Relaxed surfaces of In3GaSe3 (Pnnm)

Miller indices refer to the conventional cell with roughly a = 15.1 Å, b = 12.2 Å, c = 4.0 Å. A slab's termination, or an adsorbate's site, needn't be the most stable one. Unless it was free, the lattice is the bulk crystal's, which may come from another functional.

A (100) slab (4 Ga, 12 In and 12 Se atoms), relaxed in r2SCAN+rVV10 with the first 18 atoms held:
28
Lattice="3.9777 0 0 0 12.2291 0 0 0 31.7819" pbc="T T F"
In 1.989 1.974 11.569
Se 0 10.575 11.744
Se 1.989 4.46 12.427
In 0 8.088 12.602
In 1.989 11.915 13.177
Se 1.989 8.046 14.407
In 0 4.844 14.781
Se 0 1.869 14.995
Ga 1.989 10.386 15.295
Ga 1.989 1.843 16.487
Se 0 10.361 16.787
In 0 7.385 17.001
Se 1.989 4.184 17.375
In 1.989 0.314 18.605
In 0 4.141 19.18
Se 1.989 7.769 19.355
Se 0 1.654 20.038
In 1.989 10.255 20.213
In 1.989 1.517 7.403
Se 1.989 4.386 7.395
Ga 0 4.372 8.857
Se 0 1.973 9.697
In 0 5.769 11.057
In 0 6.46 20.725
Se 0 10.256 22.085
Ga 0 7.857 22.925
Se 1.989 7.843 24.387
In 1.989 10.712 24.379

A (100) slab (4 Ga, 12 In and 12 Se atoms), relaxed in r2SCAN+rVV10:
28
Lattice="3.9777 0 0 0 12.2291 0 0 0 31.3545" pbc="T T F"
Se 1.989 4.267 7.157
Ga 0 4.222 8.486
In 1.989 11.467 9.177
Se 0 1.87 9.596
In 0 5.637 10.72
In 1.989 2.008 11.389
Se 0 10.607 11.432
Se 1.989 4.469 12.272
In 0 8.056 12.256
In 1.989 11.938 12.952
Se 1.989 8.04 14.086
In 0 4.841 14.629
Se 0 1.88 14.848
Ga 1.989 10.352 15.018
Ga 1.989 1.877 16.336
Se 0 10.349 16.507
In 0 7.388 16.726
Se 1.989 4.189 17.268
In 1.989 0.291 18.402
In 0 4.173 19.099
Se 1.989 7.76 19.082
Se 0 1.622 19.923
In 1.989 10.221 19.966
In 0 6.592 20.634
Se 0 10.359 21.759
In 1.989 0.762 22.177
Ga 0 8.007 22.868
Se 1.989 7.962 24.198

A (210) slab (8 Ga, 24 In and 24 Se atoms), relaxed in r2SCAN+rVV10 with the first 20 atoms held:
56
Lattice="3.9777 0 0 0 28.8079 0 0 0 26.8108" pbc="T T F"
Se 0 17.57 11.125
Se 0 21.66 11.339
In 0 28.13 11.788
Ga 1.989 2.771 11.926
Se 1.989 14.347 11.923
In 0 24.225 11.924
In 0 11.534 12.313
Se 1.989 9.639 12.822
In 1.989 20.091 13.134
Se 0 1.961 13.179
Se 0 6.081 13.632
In 1.989 16.76 13.677
Se 1.989 27.212 13.989
In 0 25.317 14.498
Ga 1.989 5.272 14.885
In 0 12.626 14.887
Se 1.989 22.504 14.888
In 0 8.721 15.022
Se 0 15.191 15.472
Se 0 19.281 15.685
Se 0 24.413 7.147
Se 1.989 16.523 7.362
In 1.989 6.333 7.531
In 0 1.862 8.15
In 0 14.941 8.284
Ga 1.989 23.609 8.313
Se 1.989 12.357 8.351
In 0 27.071 8.806
Se 0 4.728 9.005
Se 0 9.041 9.145
In 1.989 18.317 9.403
In 1.989 21.223 9.436
Ga 0 11.501 9.631
Se 1.989 1.111 10.106
Se 1.989 25.108 10.34
In 1.989 8.068 10.687
Ga 0 15.146 10.808
In 1.989 5.229 10.95
In 1.989 2.814 15.861
Ga 0 21.705 16.002
In 1.989 28.783 16.124
Se 1.989 11.743 16.471
Se 1.989 6.931 16.705
Ga 0 25.35 17.18
In 1.989 15.628 17.374
In 1.989 18.534 17.408
Se 0 27.81 17.666
Se 0 3.315 17.805
In 0 9.78 18.005
Ga 1.989 13.241 18.498
In 0 21.909 18.526
Se 1.989 24.494 18.46
In 0 6.181 18.661
In 1.989 1.709 19.279
Se 1.989 20.328 19.449
Se 0 12.438 19.663

A (311) slab (16 Ga, 48 In and 48 Se atoms), relaxed in r2SCAN+rVV10 with the first 40 atoms held:
112
Lattice="12.8597 0 0 3.6911 18.9861 0 0 0 27.877" pbc="T T F"
Se 5.883 1.888 11.423
In 8.297 11.099 11.444
Se 7.318 8.152 11.458
In 15.289 17.845 11.483
Ga 14.183 11.617 11.609
In 11.035 17.883 12.394
In 7.977 5.625 12.45
Ga 4.829 11.891 13.235
Se 9.437 2.634 13.421
In 3.722 5.663 13.361
In 10.714 12.409 13.401
Se 11.694 15.355 13.386
Se 10.727 9.077 13.531
In 1.823 0.005 13.59
Ga 5.292 1.949 13.837
Se 3.067 3.093 13.788
In 1.547 7.375 13.755
Se 5.264 15.903 13.795
Se 4.238 9.559 13.866
In 7.629 14.756 13.899
Ga 8.798 0.312 14.04
In 10.152 6.491 13.978
Se 13.544 11.688 14.011
Se 12.517 5.344 14.082
In 3.375 13.872 14.122
Se 14.714 18.154 14.089
In 12.267 2.255 14.287
Se 7.054 12.17 14.346
Se 6.087 5.892 14.491
In 7.067 8.838 14.476
In 14.059 15.584 14.516
Se 8.344 18.613 14.456
Ga 12.952 9.356 14.642
In 9.804 15.622 15.427
In 6.746 3.364 15.483
Ga 3.598 9.63 16.268
In 2.492 3.402 16.394
In 9.484 10.148 16.433
Se 10.463 13.095 16.419
Se 8.207 0.373 16.454
Se 10.453 1.044 7.088
In 4.222 4.987 7.626
Se 5.644 7.739 7.637
Se 3.989 1.618 7.658
Se 6.621 14.105 7.873
Ga 7.12 16.39 7.86
In 5.935 18.687 8.119
Se 9.498 16.804 8.274
In 6.188 0.516 8.391
In 12.533 0.781 8.42
Se 7.003 4.145 8.413
Ga 7.509 6.499 8.379
In 8.82 1.19 9.118
In 10.047 13.307 9.088
In 9.541 7.348 9.759
In 4.98 7.98 10.175
Ga 6 14.098 10.207
Se 12.922 17.638 10.343
Se 12.055 11.392 10.447
In 3.019 2.348 10.533
Se 10.628 4.942 10.523
In 12.416 14.777 10.488
Se 4.304 5.387 10.734
Ga 6.493 4.195 10.832
Se 6.474 18.15 10.79
In 11.539 8.904 10.944
Se 5.507 11.779 10.862
In 8.865 17.007 10.896
Se 12.235 1.466 10.987
Ga 9.948 2.614 11.003
Se 13.841 7.662 10.993
Se 14.89 13.887 11.123
In 13.397 4.713 11.158
In 2.956 9.615 11.193
In 4.543 16.035 11.151
Se 8.264 14.44 11.307
Se 9.517 6.807 16.57
In 13.238 5.212 16.726
In 14.825 11.632 16.684
In 4.384 16.534 16.719
Se 2.891 7.36 16.754
Se 1.855 0.794 16.89
In 6.242 12.343 16.933
Se 3.94 13.585 16.884
Ga 7.833 18.633 16.874
In 8.916 4.24 16.981
Se 12.274 9.468 17.015
Ga 11.288 17.052 17.045
Se 11.307 3.097 17.087
Se 13.477 15.86 17.143
In 14.762 18.899 17.344
In 5.365 6.47 17.389
Se 5.726 9.855 17.43
Se 7.153 16.305 17.354
Se 4.859 3.609 17.534
Ga 11.781 7.149 17.67
In 12.801 13.267 17.702
In 8.24 13.899 18.118
In 5.27 1.071 18.759
In 7.735 7.94 18.789
In 1.557 1.48 19.457
In 7.902 1.745 19.486
Ga 10.272 14.748 19.498
Se 10.778 17.102 19.464
Se 8.283 4.443 19.603
In 11.846 2.56 19.758
Ga 10.661 4.857 20.017
Se 11.16 7.142 20.004
Se 10.101 0.643 20.219
Se 12.137 13.508 20.24
In 13.56 16.26 20.251
Se 3.637 1.217 20.789
